Relaxed point defects in AgLi3Na4Te8Ba8F8 (Pmm2)

Each is one defect in a periodic cell, named by the atoms that it adds and removes. Nearby atoms may have rearranged, and its site needn't be the most stable one. Unless it was free, the lattice is the bulk crystal's, which may come from another functional.

K in place of one Ba atom (Ag3Ba23F24KLi9Na12Te24, charge -1), relaxed in r2SCAN+rVV10:
96
Lattice="-4.5783 -9.1511 0 -9.1567 9.1511 0 0 0 -19.615" pbc="T T T"
Li -4.558 -4.572 -19.592
Li -2.292 -2.266 -19.585
Ag -0.001 0.002 -19.612
Li -11.45 2.267 -19.586
Li -9.181 4.576 -19.593
Te -4.585 -6.82 -17.991
Te -9.159 -2.333 -18.009
Te -4.59 -2.321 -17.988
Te -9.15 2.324 -17.989
Te -4.586 2.336 -18.008
Te -9.154 6.822 -17.99
Ba -11.455 0.026 -16.35
Ba -6.869 0 -16.356
Ba -6.849 -4.574 -16.289
Ba -2.288 -0.023 -16.349
Ba -6.891 4.581 -16.29
K -2.292 -4.575 -16.197
F -9.148 -0.011 -14.959
F -4.594 0.015 -14.959
F -0.003 0.002 -14.964
F -4.682 -4.575 -14.856
F -11.434 -2.265 -14.941
F -6.886 -2.269 -14.935
F -2.294 -2.172 -14.864
F -11.448 2.18 -14.868
F -6.858 2.273 -14.937
F -2.309 2.269 -14.941
F -9.061 4.576 -14.858
F -4.581 4.577 -14.926
Ba -4.566 -6.86 -13.595
Ba -9.164 -2.278 -13.558
Ba -4.562 -2.296 -13.595
Ba -9.181 2.297 -13.59
Ba -4.579 2.28 -13.557
Ba -9.178 6.864 -13.596
Te -6.889 -4.568 -11.79
Te -11.44 -0.014 -11.795
Te -6.871 0 -11.816
Te -2.299 0.016 -11.789
Te -11.443 4.578 -11.788
Te -6.854 4.57 -11.793
Na -4.578 -9.15 -9.813
Na -6.865 -6.857 -9.805
Na -4.578 -4.573 -9.816
Na -6.867 -2.285 -9.813
Na -2.29 -2.283 -9.808
Na -9.157 0.002 -9.811
Na -4.581 0.001 -9.812
Na -11.447 2.285 -9.81
Na -6.871 2.286 -9.813
Na -9.157 4.575 -9.816
Na -4.581 4.576 -9.806
Na -6.87 6.86 -9.806
Te -4.583 -6.852 -7.791
Te -9.152 -2.293 -7.794
Te -4.585 -2.288 -7.789
Te -9.157 2.293 -7.788
Te -4.578 2.295 -7.797
Te -9.16 6.853 -7.792
Ba -6.864 -4.577 -6.075
Ba -2.29 -4.575 -6.06
Ba -11.449 0.009 -6.06
Ba -6.871 0.001 -6.063
Ba -2.288 -0.007 -6.058
Ba -6.877 4.578 -6.077
F -6.868 -6.854 -4.703
F -4.582 -4.577 -4.663
F -6.872 -2.299 -4.705
F -2.289 -2.299 -4.674
F -9.159 0.001 -4.703
F -4.58 0 -4.705
F -0.001 0.001 -4.696
F -11.451 2.3 -4.675
F -6.867 2.301 -4.703
F -9.157 4.578 -4.663
F -4.581 4.576 -4.691
F -6.871 6.856 -4.703
Ba -4.587 -6.862 -3.286
Ba -9.16 -2.294 -3.305
Ba -4.584 -2.291 -3.293
Ba -9.156 2.293 -3.293
Ba -4.576 2.296 -3.305
Ba -9.155 6.864 -3.287
Te -11.438 0.01 -1.724
Te -6.873 0.001 -1.749
Te -2.296 -0.008 -1.723
Te -6.865 -4.574 -1.6
Te -2.292 -4.575 -1.615
Te -6.874 4.577 -1.599
Li -11.462 -2.232 0
Li -6.859 -2.234 -0.004
Ag -9.146 0.006 -0.008
Ag -4.593 -0.004 -0.009
Li -6.882 2.236 -0.006
Li -2.28 2.234 0
Li -4.581 4.577 -0.018

K in place of one Ba atom (Ag3Ba23F24KLi9Na12Te24, charge +1), relaxed in r2SCAN+rVV10:
96
Lattice="-4.5783 -9.1511 0 -9.1567 9.1511 0 0 0 -19.615" pbc="T T T"
Li -11.446 -2.248 -19.597
Li -11.446 2.254 -19.595
Te -4.596 -6.838 -18.009
Te -9.142 -2.311 -18.007
Te -4.585 -2.306 -18.019
Te -9.141 2.315 -18.006
Te -4.573 2.309 -18.018
Te -9.17 6.842 -18.007
Ba -6.868 -4.575 -16.255
Ba -6.888 0.009 -16.281
Ba -2.272 -0.005 -16.281
Ba -11.444 4.545 -16.253
K -11.447 0.002 -16.168
Ba -6.871 4.609 -16.25
F -9.15 -4.58 -14.954
F -4.585 -4.569 -14.957
F -9.158 4.578 -14.954
F -6.856 -2.286 -14.941
F -2.305 -2.3 -14.95
F -4.58 0.003 -14.921
F -6.853 2.303 -14.945
F -2.302 2.289 -14.939
F -9.059 0.007 -14.842
F -0.1 -0.003 -14.841
F -11.445 2.371 -14.837
F -6.871 6.785 -14.836
Ba -4.559 -6.89 -13.558
Ba -9.178 -2.257 -13.558
Ba -9.173 2.271 -13.559
Ba -9.144 6.885 -13.559
Ba -4.576 -2.286 -13.539
Ba -4.581 2.289 -13.536
Te -6.865 -4.575 -11.82
Te -2.29 -4.56 -11.794
Te -11.445 0.001 -11.775
Te -6.856 -0.002 -11.795
Te -2.303 0.001 -11.794
Te -6.872 4.563 -11.794
Na -9.156 -4.574 -9.807
Na -4.58 -4.576 -9.804
Na -6.868 -2.287 -9.807
Na -2.29 -2.28 -9.796
Na -9.156 0.001 -9.793
Na -4.579 0 -9.785
Na -0.001 0 -9.798
Na -11.445 2.288 -9.8
Na -6.869 2.281 -9.797
Na -2.289 2.288 -9.81
Na -9.157 4.576 -9.798
Na -6.868 6.864 -9.802
Te -4.578 -6.874 -7.78
Te -9.163 -2.275 -7.778
Te -4.581 -2.283 -7.779
Te -9.161 2.28 -7.771
Te -4.577 2.286 -7.783
Te -9.152 6.875 -7.775
Ba -6.87 -4.575 -6.141
Ba -6.868 0.002 -6.082
Ba -2.29 0.001 -6.085
Ba -11.445 4.567 -6.132
Ba -6.87 4.585 -6.131
Ba -11.448 0.001 -6.044
F -9.158 -4.567 -4.753
F -4.58 -4.582 -4.756
F -6.868 -6.849 -4.719
F -6.872 -2.299 -4.719
F -2.287 -2.304 -4.728
F -4.579 0.003 -4.653
F -11.446 2.305 -4.653
F -6.87 2.307 -4.722
F -9.158 4.578 -4.748
F -6.871 6.85 -4.653
F -9.151 0.005 -4.624
F -0.009 -0.001 -4.626
Ba -4.585 -6.823 -3.359
Ba -9.153 -2.325 -3.358
Ba -4.576 -2.33 -3.39
Ba -9.15 2.335 -3.355
Ba -4.582 2.333 -3.385
Ba -9.166 6.821 -3.356
Te -11.446 0.006 -1.655
Te -6.867 -0.001 -1.662
Te -2.293 0 -1.666
Te -6.867 -4.575 -1.622
Te -2.297 -4.58 -1.598
Te -6.863 4.585 -1.598
Li -6.864 -6.865 -0.028
Li -9.149 -4.565 -0.011
Li -4.588 -4.584 -0.01
Li -6.873 -2.286 -0.026
Li -2.287 -2.286 -0.021
Ag -9.159 0.003 0
Ag -4.578 0.001 -0.023
Ag -0.001 0.002 -0.004
Li -6.87 2.289 -0.022
Li -9.158 4.578 0.001

K in place of one Ba atom (Ag3Ba23F24KLi9Na12Te24, atomic moments summing to 0.6 μB), relaxed in r2SCAN+rVV10:
96
Lattice="-4.5783 -9.1511 0 -9.1567 9.1511 0 0 0 -19.615" pbc="T T T"
Li -11.447 -2.239 -19.584
Ag -9.157 -0.001 -19.604
Ag -0.002 0.003 -19.604
Li -11.448 2.242 -19.582
Te -4.599 -6.823 -18.003
Te -9.141 -2.329 -18.004
Te -4.583 -2.321 -18.019
Te -9.142 2.324 -18.005
Te -4.572 2.322 -18.018
Te -9.172 6.832 -18.003
Ba -6.869 -4.574 -16.257
Ba -6.889 0.006 -16.302
Ba -2.27 -0.002 -16.303
Ba -11.447 4.55 -16.267
Ba -6.867 4.602 -16.265
K -11.447 0.001 -16.213
F -4.586 -4.562 -14.932
F -6.854 -2.285 -14.93
F -2.307 -2.296 -14.94
F -9.048 0.003 -14.863
F -4.58 0.002 -14.944
F -0.11 0 -14.864
F -6.852 2.298 -14.936
F -2.305 2.288 -14.929
F -11.448 2.381 -14.854
F -9.158 4.577 -14.939
F -4.571 4.566 -14.927
F -6.868 6.774 -14.853
Ba -4.561 -6.889 -13.563
Ba -9.175 -2.258 -13.561
Ba -9.172 2.267 -13.563
Ba -9.146 6.887 -13.564
Ba -4.576 -2.276 -13.531
Ba -4.583 2.28 -13.53
Te -6.868 -4.573 -11.819
Te -2.291 -4.558 -11.794
Te -11.446 -0.001 -11.785
Te -6.856 -0.002 -11.79
Te -2.301 0.002 -11.795
Te -6.868 4.562 -11.797
Na -6.868 -6.859 -9.812
Na -9.156 -4.574 -9.821
Na -4.579 -4.572 -9.821
Na -6.867 -2.29 -9.81
Na -2.29 -2.281 -9.804
Na -9.156 0.002 -9.807
Na -4.578 -0.001 -9.79
Na -0.002 0.002 -9.81
Na -11.444 2.293 -9.809
Na -6.87 2.286 -9.803
Na -9.157 4.577 -9.821
Na -6.868 6.86 -9.811
Te -4.58 -6.852 -7.792
Te -9.156 -2.293 -7.789
Te -4.581 -2.295 -7.778
Te -9.156 2.296 -7.78
Te -4.58 2.296 -7.784
Te -9.156 6.858 -7.791
Ba -6.869 -4.574 -6.114
Ba -11.448 0.003 -6.059
Ba -6.877 0.003 -6.074
Ba -2.282 0.001 -6.074
Ba -11.445 4.566 -6.115
Ba -6.87 4.588 -6.112
F -6.868 -6.851 -4.704
F -9.16 -4.57 -4.717
F -4.577 -4.577 -4.723
F -6.872 -2.296 -4.703
F -2.285 -2.304 -4.708
F -4.58 0.002 -4.674
F -11.446 2.301 -4.667
F -6.871 2.306 -4.705
F -9.158 4.576 -4.718
F -6.871 6.854 -4.665
F -9.158 0.004 -4.639
F -0.001 -0.002 -4.638
Ba -4.576 -2.318 -3.354
Ba -4.581 2.321 -3.351
Ba -4.584 -6.828 -3.336
Ba -9.154 -2.318 -3.332
Ba -9.152 2.326 -3.33
Ba -9.164 6.826 -3.329
Te -11.446 0.003 -1.677
Te -6.869 0.002 -1.684
Te -2.289 -0.004 -1.688
Te -6.868 -4.574 -1.636
Te -2.294 -4.586 -1.612
Te -6.864 4.589 -1.613
Li -9.148 -4.564 -0.021
Li -4.589 -4.586 -0.021
Li -6.874 -2.277 -0.019
Li -2.285 -2.282 -0.015
Ag -4.578 0.002 -0.016
Li -6.872 2.284 -0.014
Li -2.284 2.279 -0.021
Li -9.158 4.578 -0.007
